Relaxed structures: Pm-3m BaNbO3(111) on R-3 CaSnF6(11-20)

3 cells of BaNbO3(111) on 2 of CaSnF6(11-20), with [10-1] along [1-10-1]; the film is strained by +3.4% and +1.4% in the plane and −1.8% along its normal. The learned potential PET-MAD placed the film on the substrate, for up to three pairs of terminations. DFT then relaxed up to 6 Å on each side of the interface, with the rest of the substrate held and the rest of the film rigid, and the same atoms of each slab alone.

The interface (15 Ba, 14 Ca, 84 F, 15 Nb, 45 O and 14 Sn atoms), relaxed in r2SCAN+rVV10:
187
Lattice="5.8886 0 0 2.6768 15.4503 0 0 0 43.2" pbc="T T F"
F 5.75 2.281 6.727
F 7.088 10.006 6.727
F 2.414 3.147 7.164
F 6.74 5.522 7.158
F 3.753 10.872 7.164
F 8.079 13.247 7.158
Ca 5.861 0.171 7.883
Sn 0.735 3.66 7.942
Ca 7.199 7.896 7.883
Sn 2.073 11.385 7.942
F 4.878 4.221 8.659
F 6.216 11.946 8.659
F 3.23 7.224 8.777
F 4.568 14.949 8.777
F 0.546 1.98 9.078
F 1.885 9.706 9.078
F 1.681 4.425 9.526
F 5.906 7.121 9.473
F 3.019 12.15 9.526
F 7.244 14.846 9.473
F 3.313 1.72 9.652
F 4.652 9.446 9.652
Sn 4.259 7.683 10.424
Sn 5.597 15.408 10.424
Ca 3.604 3.784 10.457
Ca 4.942 11.509 10.457
F 3.997 5.879 11.139
F 5.335 13.604 11.139
F 1.267 0.508 11.328
F 2.606 8.234 11.328
F 5.514 3.269 11.551
F 6.853 10.994 11.551
F 3.994 0.483 11.992
F 5.333 8.208 11.992
F 2.376 3.267 12.311
F 6.863 5.648 12.318
F 3.715 10.992 12.311
F 8.201 13.373 12.318
Ca 0 0 13.112
Sn 0.669 3.863 13.112
Ca 1.338 7.725 13.112
Sn 2.008 11.588 13.112
F 0.364 2.077 13.906
F 4.851 4.458 13.913
F 1.703 9.803 13.906
F 6.189 12.183 13.913
F 3.274 7.136 14.105
F 4.612 14.861 14.105
F 1.678 4.452 14.707
F 3.017 12.177 14.707
F 3.249 1.785 14.906
F 5.99 7.13 14.899
F 4.588 9.51 14.906
F 7.328 14.855 14.899
Sn 2.944 0 15.7
Ca 3.614 3.863 15.7
Sn 4.283 7.725 15.7
Ca 4.952 11.588 15.7
F 1.237 0.595 16.501
F 3.978 5.94 16.494
F 2.576 8.32 16.501
F 5.316 13.665 16.494
F 5.549 3.273 16.693
F 6.887 10.998 16.693
F 3.953 0.59 17.295
F 5.292 8.315 17.295
F 2.376 3.267 17.487
F 6.863 5.648 17.494
F 3.715 10.992 17.487
F 8.201 13.373 17.494
Ca 0 0 18.288
Sn 0.669 3.863 18.288
Ca 1.338 7.725 18.288
Sn 2.008 11.588 18.288
F 0.435 2.06 19.079
F 4.853 4.419 19.082
F 1.703 9.821 19.098
F 3.168 7.074 19.209
F 6.252 12.233 19.169
F 3.092 12.202 19.808
F 4.685 14.972 19.794
F 1.596 4.51 19.896
F 3.249 2.244 20.019
F 7.372 15.26 20.103
F 6.138 7.016 20.18
Sn 4.084 8.336 20.631
Ca 3.569 4.392 20.972
Ca 4.97 12.649 21.021
Sn 3.162 0.608 21.051
F 3.844 6.515 21.606
F 2.141 8.61 21.613
F 1.506 1.05 21.978
F 5.513 4.436 22.02
F 4.804 10.753 22.001
Sn 6.817 6.378 22.168
F 3.392 13.644 22.211
F 5.993 14.425 22.162
F 4.391 1.491 22.347
F 7.135 12.085 22.252
F 2.33 3.61 22.622
F 5.584 8.013 22.735
Ca 6.669 9.943 22.793
Ca 6.309 2.685 23.076
Sn 7.913 13.438 23.658
F 2.977 11.525 24.548
F 6.29 6.009 24.647
F 1.816 8.937 24.61
F 0.61 1.068 24.712
F 3.472 6.01 24.712
F 6.223 11.177 24.728
F 4.57 13.971 24.733
F 5.006 3.515 24.784
Nb 4.871 5.288 25.929
Nb 1.941 0.114 25.999
Nb 1.843 10.457 26.002
Ba 1.928 7.007 26.607
Ba 4.755 12.146 26.749
O 2.025 1.836 26.921
Ba 4.938 1.916 26.913
O 4.857 6.948 26.934
O 3.33 9.635 26.915
O 6.134 14.786 26.915
O 3.473 4.452 26.974
O 6.33 4.473 26.968
O 6.349 9.581 26.996
O 7.679 12.122 26.983
O 3.244 14.788 27
Nb 1.96 3.591 28.051
Nb 4.818 8.712 28.052
Nb 7.636 13.884 28.076
O 4.929 0.166 29.229
O 0.478 2.7 29.202
O 3.447 2.711 29.218
O 1.919 5.3 29.22
O 6.293 7.847 29.222
O 3.326 7.859 29.193
O 4.766 10.456 29.206
O 3.245 13.007 29.225
O 6.154 13.021 29.199
Ba 2.003 0.152 29.338
Ba 4.865 5.312 29.305
Ba 1.825 10.422 29.329
Nb 1.885 7.005 30.339
Nb 4.729 12.155 30.347
Nb 4.917 1.864 30.368
O 0.515 1.001 31.527
O 3.46 1.001 31.527
Ba 1.943 3.576 31.527
O 4.887 3.576 31.527
O 3.37 6.151 31.527
O 6.315 6.151 31.527
O 1.854 8.726 31.527
Ba 4.798 8.726 31.527
O 3.281 11.301 31.527
O 6.226 11.301 31.527
O 4.709 13.876 31.527
Ba 7.653 13.876 31.527
Nb 2.002 0.143 32.768
Nb 4.857 5.293 32.768
Nb 1.824 10.444 32.768
O 2.063 1.795 33.783
O 6.243 4.402 33.798
O 3.372 4.525 33.764
O 4.918 6.945 33.783
O 3.209 9.552 33.798
O 6.227 9.675 33.764
O 7.774 12.095 33.783
O 6.064 14.702 33.798
O 3.194 14.825 33.764
Ba 4.931 1.863 34.072
Ba 1.898 7.014 34.072
Ba 4.753 12.164 34.072
Nb 1.971 3.595 35.261
Nb 4.826 8.745 35.261
Nb 7.681 13.895 35.261
O 4.733 0.069 36.072
O 0.707 2.524 36.051
O 3.516 3.004 36.057
O 1.699 5.219 36.072
O 3.562 7.674 36.051
O 6.372 8.155 36.057
O 4.555 10.369 36.072
O 6.418 12.824 36.051
O 3.338 13.305 36.057
Ba 2.043 0.189 36.341
Ba 4.898 5.34 36.341
Ba 1.864 10.49 36.341

The strained slab of Pm-3m BaNbO3(111) alone (15 Ba, 15 Nb and 45 O atoms), relaxed in r2SCAN+rVV10:
75
Lattice="5.8886 0 0 2.6768 15.4503 0 0 0 24" pbc="T T F"
Nb 4.597 4.407 6.897
Nb 7.453 9.557 6.897
Nb 4.419 14.707 6.897
O 1.696 1.013 7.553
O 3.103 3.52 7.579
O 6.107 3.515 7.56
O 4.551 6.163 7.553
O 3.074 8.665 7.56
O 5.958 8.67 7.579
O 7.406 11.313 7.553
O 2.925 13.82 7.579
O 5.929 13.815 7.56
Ba 4.655 0.973 7.785
Ba 1.621 6.123 7.785
Ba 4.477 11.274 7.785
Nb 1.666 2.678 8.819
Nb 4.521 7.828 8.819
Nb 7.376 12.978 8.819
O 3.149 1.81 9.945
O 6.086 1.812 9.949
O 1.626 4.399 9.945
O 3.053 6.962 9.949
O 6.004 6.96 9.945
O 4.481 9.549 9.945
O 2.97 12.11 9.945
O 5.908 12.113 9.949
O 7.337 14.699 9.945
Ba 4.561 4.385 10.143
Ba 7.417 9.535 10.143
Ba 4.383 14.685 10.143
Nb 4.628 0.955 11.147
Nb 1.595 6.105 11.147
Nb 4.45 11.255 11.147
O 0.223 0.095 12.298
O 3.167 0.095 12.298
Ba 1.651 2.67 12.298
O 4.595 2.67 12.298
O 3.078 5.245 12.298
O 6.022 5.245 12.298
O 1.562 7.82 12.298
Ba 4.506 7.82 12.298
O 2.989 10.395 12.298
O 5.933 10.395 12.298
O 4.417 12.97 12.298
Ba 7.361 12.97 12.298
Nb 4.565 4.387 13.539
Nb 7.42 9.537 13.539
Nb 4.387 14.687 13.539
O 3.08 3.618 14.535
O 5.935 8.768 14.535
O 2.902 13.919 14.535
O 1.771 0.889 14.554
O 5.95 3.496 14.569
O 4.626 6.039 14.554
O 2.917 8.646 14.569
O 7.481 11.189 14.554
O 5.772 13.796 14.569
Ba 4.639 0.957 14.843
Ba 1.606 6.107 14.843
Ba 4.461 11.258 14.843
Nb 1.679 2.688 16.032
Nb 4.534 7.838 16.032
Nb 7.389 12.989 16.032
O 0.415 1.617 16.822
O 3.224 2.098 16.828
O 1.407 4.312 16.842
O 3.27 6.767 16.822
O 6.079 7.248 16.828
O 4.262 9.463 16.842
O 6.125 11.918 16.822
O 3.046 12.398 16.828
O 7.118 14.613 16.842
Ba 4.606 4.433 17.112
Ba 7.461 9.584 17.112
Ba 4.427 14.734 17.112
